Relaxed structures from a DFT study of these cases:
- an O vacancy with added 2 H near the interface of amorphous Al2O3 on bixbyite In2O3(001)
- an O vacancy near the interface of amorphous Al2O3 on bixbyite In2O3(001)

They can include metastable forms and reference structures, such as a clean host or a free molecule. Learned potentials proposed many of the starting structures, and made any amorphous part.

A periodic cell (Al44H2In48O137, charge +1, net moment 1 μB), relaxed in r2SCAN:
231
Lattice="10.1571 0 0 0 10.1571 0 0 0 26.5713" pbc="T T T"
O 6.519 4.064 0.092
O 1.974 4.529 0.269
O 3.891 9.479 0.335
In 2.682 7.784 0.949
In 7.886 2.712 1.103
In 0.094 4.973 1.079
In 7.61 7.768 1.137
In 0.216 9.845 1.059
In 5.297 0.586 1.239
In 2.712 2.799 1.233
In 5.354 5.447 1.25
O 9.317 1.259 2.073
O 1.204 6.457 2.126
O 6.316 9.113 2.118
O 4.211 4.045 2.211
O 4.011 6.805 2.321
O 1.724 9.184 2.395
O 3.667 1.35 2.53
O 8.74 4.153 2.465
O 6.795 6.357 2.51
O 9.078 8.678 2.454
O 6.509 1.763 2.604
O 1.37 3.653 2.667
In 7.827 0.141 3.307
In 2.658 5.265 3.299
In 0.479 7.778 3.636
In 4.92 2.692 3.748
In 9.972 2.695 3.665
In 5.513 7.782 3.652
In 2.659 0.174 3.974
In 7.789 5.245 4.043
O 3.997 8.746 4.74
O 8.734 1.291 4.85
O 1.342 1.721 4.809
O 6.436 3.704 4.811
O 9.099 6.832 4.785
O 6.783 9.218 4.839
O 3.652 4.161 4.885
O 1.726 6.373 4.866
O 9.2 4.051 5.244
O 6.31 6.463 5.218
O 1.241 9.129 5.191
O 4.091 1.359 5.262
In 0.142 0.514 6.194
In 2.673 2.729 6.195
In 7.765 2.718 6.203
In 5.207 4.929 6.212
In 0.148 5.609 6.196
In 2.663 7.8 6.19
In 7.744 7.803 6.184
In 5.219 9.988 6.185
O 6.321 1.387 7.172
O 1.254 4.074 7.186
O 4.091 6.467 7.186
O 9.17 9.145 7.158
O 6.78 4.149 7.544
O 8.719 6.386 7.538
O 3.63 9.23 7.527
O 1.696 1.309 7.557
O 9.091 1.752 7.622
O 1.33 6.844 7.632
O 6.403 8.771 7.616
O 4.003 3.693 7.652
In 7.737 0.196 8.37
In 2.669 5.271 8.399
In 0.47 2.733 8.716
In 5.552 2.739 8.734
In 4.847 7.821 8.723
In 9.937 7.814 8.718
In 2.655 0.19 9.063
In 7.749 5.273 9.059
O 6.389 6.849 9.846
O 6.774 1.315 9.942
O 3.989 1.773 9.898
O 9.095 3.695 9.855
O 1.303 8.791 9.869
O 8.704 9.257 9.918
O 1.69 4.167 9.966
O 3.61 6.402 9.96
O 1.217 1.399 10.326
O 6.345 4.094 10.306
O 9.167 6.473 10.321
O 4.067 9.175 10.308
In 5.172 0.584 11.25
In 7.762 2.742 11.247
In 0.127 4.916 11.249
In 5.212 5.627 11.245
In 7.717 7.832 11.216
In 2.629 2.715 11.283
In 2.644 7.844 11.255
In 0.099 10.033 11.26
O 4.088 4.057 12.163
O 6.285 9.222 12.182
O 1.191 6.457 12.344
O 9.171 1.412 12.384
O 8.739 4.146 12.624
O 9.057 8.798 12.624
O 1.644 9.213 12.648
O 6.413 1.881 12.684
O 6.74 6.468 12.664
O 3.998 6.905 12.686
O 3.557 1.287 12.802
O 1.352 3.675 12.765
In 7.697 0.168 13.391
In 2.686 5.303 13.361
In 5.467 7.967 13.742
In 4.788 2.688 13.765
In 0.372 7.799 13.765
In 9.998 2.746 13.901
In 7.978 5.43 14.047
In 2.507 0.074 14.268
O 3.946 4.354 14.79
H 5.257 5.338 14.762
O 8.888 7.056 14.898
O 6.931 8.994 14.88
O 4.152 9.1 14.961
O 1.02 1.408 15.101
O 8.665 1.032 15.245
O 5.742 1.371 15.25
O 6.066 5.708 15.23
O 9.25 4.162 15.33
O 2.175 6.266 15.256
H 6.901 3.412 15.449
O 1.082 8.888 15.456
Al 7.269 1.826 15.905
Al 7.981 8.148 15.968
Al 10.143 0.142 16.126
Al 4.746 0.168 16.094
O 3.304 1.161 16.27
O 1.593 3.846 16.346
Al 3.057 4.907 16.283
Al 6.166 4.485 16.515
Al 1.879 2.077 16.744
Al 0.028 4.731 16.724
Al 1.665 7.259 16.675
O 9.114 9.057 16.985
O 4.645 3.95 17.138
O 0.109 6.457 17.189
O 7.009 7.492 17.269
O 7.583 4.803 17.484
O 5.612 9.873 17.54
O 0.615 1.055 17.56
O 7.315 2.017 17.626
O 2.869 6.065 17.646
O 1.472 8.464 18.023
O 9.811 3.876 18.326
Al 7.639 6.311 18.406
Al 9.886 8.137 18.404
O 2.417 2.77 18.461
Al 8.081 3.361 18.548
Al 4.139 3.129 18.61
Al 5.851 8.244 18.551
Al 6.487 0.762 18.759
O 4.145 7.977 18.953
Al 0.763 0.7 19.309
O 4.978 1.731 19.374
Al 1.109 3.577 19.4
Al 3.344 6.178 19.417
O 6.222 6.545 19.359
Al 2.61 8.699 19.357
O 8.918 6.958 19.457
O 6.842 9.343 19.571
O 9.759 9.524 19.638
O 6.924 3.86 19.742
O 4.292 4.521 19.665
O 2.459 0.252 19.765
O 7.702 1.414 20.041
O 0.295 2.186 20.202
O 1.891 4.888 20.252
O 2.118 7.314 20.308
Al 5.962 5.298 20.6
Al 8.244 9.816 20.679
Al 3.943 0.983 20.8
Al 6.518 2.546 20.965
O 4.316 6.256 21.198
Al 8.587 6.782 21.281
Al 3.73 4.226 21.445
O 3.12 2.47 21.504
Al 9.319 2.257 21.647
O 5.558 1.207 21.746
O 7.332 5.662 21.716
Al 1.679 6.161 21.665
O 5.477 3.932 21.803
O 7.903 8.364 21.804
O 3.75 9.488 21.768
O 9.185 0.522 22.032
O 10.069 6.107 22.01
O 7.799 2.941 22.121
Al 4.012 7.71 22.197
O 0.192 3.398 22.535
O 2.531 4.674 22.691
Al 1.871 2.856 22.843
O 1.509 0.97 22.928
O 2.422 7.352 22.865
Al 6.958 4.231 23.106
Al 2.944 10.139 23.207
Al 0.032 0.063 23.416
Al 9.969 4.959 23.428
Al 6.958 8.293 23.362
Al 5.745 1.178 23.499
O 5.235 7.747 23.485
O 0.122 8.556 23.943
O 6.923 10.022 23.984
O 4.116 0.919 24.115
O 6.177 2.734 24.157
O 8.442 4.665 24.178
O 6.138 5.405 24.153
O 7.967 7.361 24.434
O 1.707 3.145 24.613
O 0.882 5.868 24.559
Al 1.768 7.704 24.552
O 2.494 9.358 24.662
O 9.519 1.064 24.776
Al 4.848 6.364 24.892
Al 2.357 4.88 25.166
O 4.136 4.594 25.306
Al 7.491 5.782 25.285
Al 7.948 0.367 25.377
O 3.152 6.813 25.442
Al 9.457 7.772 25.399
Al 0.495 2.262 25.579
Al 5.293 3.278 25.58
Al 3.239 0.485 25.754
O 6.034 6.747 26.28
O 0.89 8.071 26.312
O 8.625 9.157 26.297
O 4.238 2.02 26.422
O 1.61 1.176 26.528
O 6.953 1.2 26.498
O 9.608 3.244 26.542
O 8.804 6.346 26.544

A periodic cell (Al44H2In48O137, charge +1, net moment 1 μB), relaxed in r2SCAN:
231
Lattice="10.1571 0 0 0 10.1571 0 0 0 26.5713" pbc="T T T"
O 6.517 4.061 0.094
O 1.973 4.528 0.269
O 3.889 9.478 0.334
In 2.681 7.783 0.949
In 7.884 2.709 1.103
In 0.093 4.97 1.079
In 7.608 7.765 1.135
In 0.215 9.844 1.058
In 5.296 0.583 1.237
In 2.711 2.797 1.233
In 5.351 5.444 1.248
O 9.314 1.256 2.073
O 1.202 6.454 2.125
O 6.313 9.109 2.116
O 4.209 4.042 2.213
O 4.008 6.801 2.32
O 1.721 9.18 2.394
O 3.664 1.346 2.529
O 8.738 4.149 2.465
O 6.793 6.353 2.509
O 9.075 8.675 2.452
O 6.506 1.759 2.604
O 1.367 3.649 2.667
In 7.823 0.136 3.306
In 2.655 5.26 3.299
In 0.474 7.772 3.634
In 5.51 7.776 3.65
In 4.915 2.687 3.748
In 9.969 2.69 3.664
In 2.655 0.168 3.972
In 7.783 5.238 4.042
O 3.991 8.738 4.737
O 8.73 1.285 4.849
O 1.337 1.714 4.809
O 6.431 3.697 4.811
O 9.093 6.825 4.782
O 6.778 9.21 4.836
O 3.646 4.153 4.887
O 1.719 6.365 4.865
O 9.194 4.043 5.244
O 6.302 6.454 5.218
O 1.235 9.123 5.188
O 4.085 1.352 5.261
In 0.136 0.507 6.192
In 2.667 2.722 6.196
In 7.758 2.71 6.202
In 5.2 4.919 6.213
In 0.141 5.601 6.196
In 2.655 7.792 6.188
In 7.737 7.794 6.181
In 5.212 9.979 6.181
O 6.314 1.378 7.167
O 1.246 4.065 7.19
O 4.078 6.454 7.185
O 9.165 9.136 7.155
O 6.77 4.136 7.545
O 8.711 6.375 7.534
O 3.622 9.221 7.522
O 1.69 1.301 7.557
O 9.086 1.744 7.62
O 1.323 6.835 7.633
O 6.394 8.762 7.609
O 3.994 3.682 7.657
In 7.731 0.184 8.361
In 2.658 5.26 8.405
In 0.464 2.724 8.717
In 5.543 2.723 8.736
In 4.837 7.804 8.713
In 9.928 7.802 8.719
In 2.647 0.179 9.061
In 7.736 5.264 9.056
O 6.374 6.832 9.826
O 6.769 1.294 9.935
O 3.986 1.754 9.909
O 9.085 3.685 9.852
O 1.294 8.783 9.87
O 8.693 9.246 9.913
O 1.679 4.158 9.98
O 3.599 6.384 9.967
O 1.21 1.391 10.327
O 6.332 4.074 10.309
O 9.152 6.464 10.314
O 4.058 9.154 10.293
In 5.177 0.535 11.239
In 7.763 2.723 11.241
In 5.206 5.612 11.248
In 7.692 7.827 11.207
In 2.624 2.702 11.288
In 0.099 4.907 11.253
In 2.64 7.838 11.257
In 0.086 10.025 11.256
O 4.083 4.04 12.204
O 6.253 9.177 12.216
O 1.157 6.46 12.337
O 9.162 1.396 12.386
O 8.723 4.13 12.634
O 6.751 6.448 12.613
O 9.037 8.796 12.613
O 1.632 9.2 12.648
O 6.422 1.839 12.658
O 3.981 6.88 12.692
O 3.549 1.26 12.796
O 1.35 3.669 12.78
In 2.64 5.316 13.344
In 7.673 0.14 13.401
In 4.816 2.627 13.73
In 0.336 7.804 13.753
In 5.487 7.844 13.816
In 9.984 2.727 13.902
In 7.917 5.404 14.063
In 2.519 0.041 14.269
H 4.802 4.995 14.748
O 3.968 4.371 14.789
O 8.882 7.035 14.885
O 6.929 8.974 14.898
O 4.166 9.079 14.97
O 1.032 1.39 15.096
O 6.047 5.713 15.146
O 8.67 1.033 15.242
O 5.77 1.368 15.239
O 9.255 4.14 15.335
O 2.23 6.262 15.271
H 6.895 3.433 15.464
O 1.087 8.865 15.456
Al 7.289 1.861 15.905
Al 7.99 8.125 15.971
Al 10.147 0.142 16.124
Al 4.771 0.159 16.083
O 3.335 1.178 16.246
O 1.621 3.848 16.318
Al 3.056 4.937 16.338
Al 6.182 4.603 16.476
Al 1.899 2.074 16.73
Al 0.038 4.73 16.711
Al 1.663 7.282 16.663
O 9.123 9.051 16.98
O 4.662 4.022 17.123
O 0.12 6.457 17.169
O 7.014 7.495 17.283
O 7.597 4.824 17.485
O 5.618 9.88 17.545
O 0.635 1.057 17.554
O 7.343 2.014 17.63
O 2.852 6.086 17.678
O 1.475 8.475 18.025
O 9.831 3.881 18.316
O 2.444 2.793 18.441
Al 7.649 6.32 18.422
Al 9.893 8.147 18.408
Al 8.09 3.382 18.531
Al 4.171 3.156 18.591
Al 5.857 8.253 18.558
Al 6.504 0.769 18.757
O 4.152 7.985 18.964
Al 0.77 0.705 19.305
O 4.995 1.752 19.366
Al 1.128 3.583 19.394
Al 3.351 6.191 19.437
O 6.232 6.557 19.375
Al 2.615 8.705 19.361
O 8.935 6.963 19.462
O 6.852 9.35 19.572
O 9.764 9.534 19.636
O 6.941 3.867 19.741
O 4.307 4.534 19.663
O 2.469 0.263 19.758
O 7.711 1.414 20.053
O 0.309 2.193 20.194
O 1.908 4.889 20.26
O 2.118 7.324 20.316
Al 5.97 5.301 20.603
Al 8.25 9.821 20.683
Al 3.949 0.994 20.792
Al 6.524 2.551 20.96
O 4.316 6.261 21.202
Al 8.594 6.785 21.287
Al 3.731 4.23 21.442
O 3.122 2.476 21.5
Al 9.32 2.261 21.636
O 5.558 1.213 21.741
O 7.339 5.666 21.721
Al 1.685 6.165 21.672
O 5.481 3.936 21.799
O 7.909 8.368 21.805
O 3.752 9.493 21.764
O 9.195 0.526 22.031
O 10.075 6.109 22.013
O 7.802 2.943 22.123
Al 4.015 7.717 22.199
O 0.195 3.401 22.529
O 2.538 4.676 22.697
Al 1.872 2.859 22.841
O 1.514 0.975 22.928
O 2.427 7.356 22.87
Al 6.961 4.23 23.107
Al 2.948 10.144 23.204
Al 0.037 0.067 23.417
Al 9.972 4.957 23.429
Al 6.962 8.296 23.362
Al 5.748 1.181 23.495
O 5.239 7.751 23.486
O 0.124 8.559 23.943
O 6.926 10.026 23.98
O 4.12 0.921 24.114
O 6.178 2.736 24.157
O 8.445 4.666 24.179
O 6.139 5.406 24.153
O 7.969 7.363 24.433
O 1.704 3.147 24.612
O 0.883 5.87 24.559
Al 1.77 7.707 24.554
O 2.495 9.362 24.659
O 9.521 1.065 24.776
Al 4.849 6.365 24.893
Al 2.358 4.881 25.165
O 4.138 4.595 25.31
Al 7.493 5.784 25.284
Al 7.95 0.368 25.376
O 3.154 6.815 25.443
Al 9.459 7.772 25.397
Al 0.495 2.263 25.58
Al 5.293 3.276 25.58
Al 3.24 0.485 25.752
O 6.035 6.747 26.28
O 0.892 8.072 26.311
O 8.626 9.157 26.296
O 4.237 2.019 26.422
O 1.61 1.177 26.527
O 6.952 1.198 26.496
O 9.607 3.242 26.543
O 8.805 6.346 26.543

A periodic cell (Al44H2In48O137, charge +3, net moment 1 μB), relaxed in r2SCAN:
231
Lattice="10.1571 0 0 0 10.1571 0 0 0 26.5713" pbc="T T T"
O 6.441 3.989 0.105
O 1.986 4.526 0.27
O 3.843 9.397 0.332
In 2.61 7.743 0.966
In 7.849 2.676 1.122
In 0.081 4.924 1.095
In 0.18 9.818 1.085
In 5.305 5.43 1.205
In 7.621 7.72 1.166
In 5.249 0.512 1.266
In 2.679 2.758 1.257
O 9.281 1.229 2.092
O 1.163 6.423 2.136
O 6.3 9.054 2.122
O 4.188 4.012 2.21
O 3.977 6.771 2.299
O 1.688 9.147 2.409
O 3.637 1.305 2.549
O 8.715 4.117 2.474
O 6.758 6.304 2.49
O 9.061 8.643 2.471
O 6.475 1.709 2.619
O 1.337 3.624 2.666
In 7.8 0.109 3.333
In 2.645 5.225 3.312
In 9.954 2.654 3.692
In 0.462 7.741 3.666
In 5.496 7.732 3.662
In 4.905 2.661 3.758
In 2.646 0.131 4
In 7.766 5.201 4.053
O 1.334 1.685 4.829
O 6.429 3.651 4.845
O 9.085 6.788 4.806
O 3.988 8.701 4.754
O 8.724 1.248 4.88
O 3.646 4.121 4.899
O 1.717 6.335 4.876
O 6.772 9.169 4.854
O 6.306 6.416 5.225
O 1.235 9.089 5.215
O 4.095 1.316 5.278
O 9.185 4.013 5.261
In 0.141 0.474 6.224
In 2.682 2.684 6.217
In 7.763 2.677 6.241
In 5.211 4.877 6.238
In 0.142 5.564 6.216
In 2.661 7.758 6.211
In 7.744 7.76 6.208
In 5.226 9.955 6.205
O 6.327 1.344 7.229
O 1.259 4.029 7.192
O 4.1 6.426 7.199
O 9.172 9.102 7.199
O 3.645 9.184 7.548
O 1.714 1.263 7.577
O 6.79 4.112 7.597
O 8.72 6.342 7.578
O 6.414 8.733 7.632
O 9.1 1.71 7.657
O 4.023 3.645 7.682
O 1.328 6.798 7.651
In 7.745 0.151 8.413
In 2.68 5.229 8.4
In 0.491 2.691 8.733
In 4.869 7.782 8.733
In 5.587 2.708 8.799
In 9.932 7.76 8.758
In 2.698 0.154 9.085
In 7.763 5.234 9.117
O 4.052 1.712 9.932
O 9.118 3.64 9.899
O 6.411 6.841 9.894
O 1.322 8.748 9.87
O 6.819 1.268 10.023
O 1.71 4.128 9.956
O 3.638 6.366 9.96
O 8.696 9.201 9.973
O 1.268 1.352 10.333
O 4.12 9.138 10.342
O 6.395 4.064 10.4
O 9.155 6.428 10.388
In 2.678 7.786 11.243
In 5.238 0.509 11.34
In 2.686 2.69 11.255
In 7.833 2.684 11.33
In 0.144 4.855 11.274
In 5.223 5.651 11.277
In 7.704 7.801 11.318
In 0.12 9.997 11.253
O 4.096 4.098 12.134
O 1.238 6.39 12.303
O 9.279 1.367 12.431
O 6.286 9.163 12.44
O 1.667 9.14 12.606
O 1.39 3.613 12.708
O 8.863 4.066 12.742
O 6.649 6.471 12.732
O 9.101 8.757 12.665
O 3.687 1.345 12.782
O 6.5 1.791 12.789
O 3.965 6.932 12.761
In 2.68 5.238 13.387
In 7.813 0.131 13.452
In 4.91 2.877 13.702
In 0.402 7.673 13.726
In 0.02 2.735 14.005
In 7.628 5.137 14.023
In 5.412 7.81 14.034
In 2.639 0.016 14.064
O 8.867 6.72 14.675
O 3.618 4.072 14.851
O 4.332 9.507 15.042
O 1.31 1.266 15.083
O 7.237 8.791 15.076
O 8.823 1.049 15.221
O 2.287 6.372 15.213
O 1.087 8.788 15.422
O 6.07 2.453 15.477
O 8.622 3.812 15.591
O 5.147 6.371 15.771
H 6.883 9.396 15.773
O 0.985 3.693 15.934
Al 7.777 2.277 15.951
Al 0.124 0.111 16.08
H 5.59 3.035 16.126
Al 3.601 5.36 16.093
Al 8.475 7.702 16.101
Al 4.489 0.158 16.608
Al 9.874 4.713 16.629
Al 1.847 2.276 16.656
Al 1.579 7.186 16.65
O 3.588 1.653 16.827
O 10.062 6.486 16.87
O 9.214 9.079 16.975
O 6.188 0.058 17.133
O 4.829 4.205 17.174
Al 5.89 5.658 17.208
O 7.175 7.517 17.371
O 0.724 1.073 17.502
O 2.852 6.095 17.631
O 7.648 2.168 17.68
O 7.556 5.152 17.664
O 4.212 9.004 17.858
O 1.446 8.362 18.068
Al 5.959 8.621 18.117
Al 4.062 3 18.313
O 2.242 3.128 18.294
O 9.73 4.118 18.361
Al 8.011 3.66 18.512
Al 9.904 8.493 18.508
Al 6.694 0.956 18.672
O 5.601 6.435 18.845
Al 7.57 6.529 18.889
Al 2.844 8.933 18.962
Al 0.845 0.934 19.282
O 5.015 1.665 19.262
Al 1.029 3.857 19.347
Al 3.32 5.979 19.402
O 6.846 9.4 19.438
O 9.089 7.275 19.485
O 2.518 0.386 19.641
O 6.744 3.765 19.666
O 4.128 4.277 19.682
O 9.795 9.815 19.672
O 3.237 7.668 20.047
O 7.728 1.422 20.128
O 0.344 2.395 20.188
O 1.722 5.292 20.181
Al 5.782 5.17 20.397
O 7.33 6.033 20.64
Al 8.228 9.906 20.704
Al 4.005 0.991 20.762
Al 6.55 2.539 20.976
Al 8.687 6.947 21.244
O 4.345 5.978 21.263
Al 3.836 4.118 21.544
Al 9.331 2.292 21.606
O 3.171 2.404 21.583
O 3.765 9.577 21.735
O 5.608 1.21 21.75
O 5.584 3.9 21.835
Al 3.907 7.693 21.831
O 7.891 8.439 21.805
Al 1.572 5.907 21.905
O 9.921 5.986 22.047
O 9.16 0.583 22.067
O 7.849 3.078 22.078
O 0.191 3.349 22.604
O 2.51 4.548 22.649
O 2.31 7.341 22.622
O 1.481 0.927 22.939
Al 1.867 2.757 22.884
Al 2.941 10.113 23.17
Al 6.867 3.968 23.294
O 5.15 7.726 23.259
Al 6.858 8.29 23.325
Al 10.154 0.054 23.427
Al 5.68 1.079 23.503
Al 9.845 4.835 23.495
O 0.091 8.521 23.9
O 6.147 5.423 23.963
O 6.866 9.975 24.013
O 4.065 0.9 24.138
O 6.145 2.61 24.223
O 8.343 4.561 24.26
O 7.932 7.343 24.35
O 0.881 5.774 24.424
Al 1.742 7.657 24.457
O 1.708 3.078 24.649
O 2.494 9.278 24.601
Al 4.801 6.306 24.717
O 9.476 1.026 24.799
O 4.149 4.493 25.196
Al 2.366 4.833 25.157
Al 7.416 5.815 25.239
O 3.108 6.691 25.237
Al 7.904 0.329 25.401
Al 9.42 7.758 25.37
Al 0.472 2.206 25.601
Al 5.221 3.157 25.649
Al 3.183 0.398 25.752
O 5.961 6.669 26.159
O 0.885 7.983 26.249
O 8.604 9.116 26.299
O 1.564 1.093 26.535
O 6.906 1.155 26.522
O 4.17 1.931 26.459
O 8.753 6.331 26.494
O 9.596 3.207 26.558

A periodic cell (Al44H2In48O137, charge +4), relaxed in r2SCAN:
231
Lattice="10.1571 0 0 0 10.1571 0 0 0 26.5713" pbc="T T T"
O 6.474 4.008 0.088
O 1.999 4.5 0.299
O 3.876 9.434 0.343
In 2.671 7.752 0.962
In 7.873 2.689 1.117
In 0.097 4.944 1.095
In 0.216 9.822 1.076
In 5.355 5.427 1.248
In 7.633 7.737 1.159
In 5.28 0.536 1.262
In 2.695 2.753 1.27
O 9.309 1.239 2.082
O 1.2 6.432 2.134
O 6.322 9.075 2.125
O 4.212 4.016 2.215
O 4.015 6.778 2.326
O 1.723 9.157 2.413
O 8.734 4.128 2.474
O 6.796 6.327 2.509
O 9.084 8.656 2.469
O 3.666 1.317 2.552
O 6.503 1.729 2.618
O 1.363 3.632 2.686
In 7.828 0.12 3.316
In 2.663 5.24 3.301
In 0.487 7.757 3.649
In 9.967 2.669 3.676
In 5.515 7.755 3.655
In 4.926 2.672 3.755
In 2.66 0.148 3.991
In 7.792 5.222 4.05
O 1.344 1.702 4.826
O 6.441 3.682 4.832
O 9.108 6.809 4.804
O 4.008 8.724 4.759
O 8.737 1.267 4.871
O 3.659 4.145 4.897
O 1.738 6.352 4.878
O 6.79 9.196 4.85
O 6.321 6.444 5.228
O 1.249 9.107 5.215
O 4.097 1.342 5.28
O 9.204 4.031 5.261
In 0.151 0.499 6.202
In 2.68 2.715 6.194
In 7.774 2.699 6.21
In 5.215 4.91 6.211
In 0.159 5.589 6.195
In 2.675 7.782 6.195
In 7.755 7.786 6.183
In 5.233 9.972 6.18
O 6.332 1.367 7.19
O 1.262 4.061 7.203
O 4.109 6.452 7.205
O 9.18 9.133 7.177
O 3.65 9.214 7.548
O 1.708 1.301 7.575
O 6.792 4.134 7.571
O 8.733 6.376 7.567
O 1.343 6.826 7.649
O 6.423 8.753 7.628
O 9.099 1.742 7.652
O 4.012 3.679 7.667
In 7.75 0.176 8.369
In 2.682 5.259 8.39
In 0.485 2.724 8.718
In 5.567 2.723 8.727
In 4.87 7.815 8.715
In 9.949 7.8 8.713
In 2.69 0.195 9.06
In 7.759 5.266 9.068
O 4.018 1.773 9.92
O 9.119 3.691 9.897
O 6.405 6.86 9.891
O 1.324 8.788 9.859
O 8.714 9.237 9.94
O 6.789 1.291 9.956
O 1.708 4.17 9.979
O 3.626 6.402 9.967
O 1.248 1.399 10.342
O 6.361 4.093 10.335
O 4.113 9.177 10.336
O 9.169 6.46 10.365
In 7.771 2.721 11.229
In 5.205 5.636 11.227
In 2.667 7.848 11.229
In 7.743 7.82 11.242
In 0.127 10.016 11.229
In 5.2 0.582 11.271
In 2.655 2.729 11.27
In 0.143 4.909 11.259
O 4.1 4.1 12.182
O 9.196 1.397 12.337
O 1.241 6.444 12.303
O 6.34 9.227 12.283
O 9.08 8.793 12.647
O 1.68 9.211 12.631
O 6.428 1.862 12.681
O 8.75 4.103 12.711
O 6.662 6.445 12.716
O 3.976 6.959 12.729
O 3.579 1.347 12.8
O 1.355 3.69 12.768
In 7.766 0.174 13.395
In 2.704 5.326 13.387
In 4.81 2.764 13.746
In 0.415 7.759 13.709
In 10.041 2.68 13.834
In 5.461 7.968 13.752
In 7.741 5.267 14.058
In 2.563 0.076 14.226
O 8.932 6.791 14.685
O 3.849 4.312 14.833
O 4.449 9.49 14.834
O 7.148 8.69 15.038
O 1.057 1.383 15.053
H 5.175 5.073 15.074
O 8.702 0.908 15.177
O 6.004 1.882 15.332
O 2.199 6.292 15.279
O 6.034 5.491 15.444
O 1.094 8.866 15.395
O 8.747 3.644 15.506
H 6.739 9.221 15.755
Al 7.674 2.154 15.88
Al 4.891 0.61 16.013
Al 0.017 0.097 16.065
Al 8.391 7.685 16.117
O 3.378 1.419 16.229
O 1.339 3.865 16.261
Al 2.92 4.859 16.31
Al 1.814 2.122 16.689
Al 1.531 7.157 16.708
Al 9.851 4.622 16.751
O 10.026 6.397 16.911
O 9.176 9.029 16.948
O 4.529 4.05 17.233
Al 5.917 5.148 17.231
O 5.91 10.027 17.227
O 7.159 7.449 17.387
O 0.634 1.017 17.509
O 7.5 2.036 17.599
O 7.681 4.899 17.616
O 2.696 6 17.707
O 1.405 8.387 18.024
Al 5.877 8.477 18.237
O 2.308 2.796 18.409
O 9.737 3.832 18.377
Al 9.857 8.431 18.491
Al 4.064 3.028 18.593
Al 8.005 3.39 18.602
O 4.222 8.365 18.639
Al 6.576 0.843 18.669
O 5.729 6.102 18.723
Al 7.605 6.344 18.798
Al 2.669 8.706 19.246
Al 0.82 0.81 19.302
O 4.907 1.576 19.255
Al 1.033 3.62 19.388
O 9.074 7.179 19.425
O 6.877 9.367 19.441
Al 3.13 5.964 19.475
O 6.593 3.682 19.588
O 2.448 0.243 19.743
O 9.746 9.73 19.676
O 4.061 4.313 19.819
O 7.685 1.448 20.048
O 1.653 5.024 20.165
O 0.324 2.232 20.254
O 2.265 7.365 20.316
Al 5.752 5.213 20.367
O 7.383 5.913 20.601
Al 8.197 9.889 20.691
Al 3.963 0.882 20.76
Al 6.524 2.542 20.981
O 4.413 6.323 21.014
Al 8.688 6.918 21.189
O 3.161 2.332 21.603
Al 3.812 4.004 21.601
O 5.585 1.207 21.735
Al 9.338 2.277 21.677
Al 1.641 6.154 21.67
O 5.565 3.994 21.842
O 7.873 8.394 21.791
O 3.761 9.482 21.765
O 7.832 3.082 22.04
O 10.009 6.109 22.032
O 9.1 0.565 22.082
Al 4 7.687 22.099
O 0.187 3.393 22.589
O 2.516 4.626 22.577
O 2.436 7.298 22.844
O 1.454 0.935 22.94
Al 1.841 2.792 22.879
Al 2.911 10.119 23.191
Al 6.915 4.008 23.297
Al 10.137 0.048 23.436
O 5.218 7.71 23.419
Al 6.928 8.288 23.366
Al 5.694 1.086 23.503
Al 9.951 4.941 23.458
O 0.119 8.534 23.929
O 6.173 5.415 24.037
O 6.892 9.989 24.007
O 4.073 0.908 24.113
O 6.158 2.634 24.194
O 8.417 4.619 24.186
O 7.978 7.343 24.387
O 0.9 5.826 24.541
Al 1.779 7.663 24.547
O 1.714 3.12 24.633
O 2.504 9.309 24.644
O 9.484 1.051 24.797
Al 4.84 6.313 24.831
O 4.15 4.524 25.194
Al 2.369 4.858 25.206
Al 7.478 5.804 25.264
Al 7.923 0.343 25.408
O 3.153 6.742 25.427
Al 9.457 7.765 25.396
Al 0.485 2.238 25.598
Al 5.242 3.188 25.633
Al 3.209 0.431 25.763
O 6.026 6.681 26.224
O 0.895 8.038 26.301
O 8.614 9.129 26.303
O 4.195 1.96 26.444
O 1.586 1.132 26.535
O 6.918 1.181 26.512
O 9.6 3.235 26.549
O 8.795 6.332 26.521
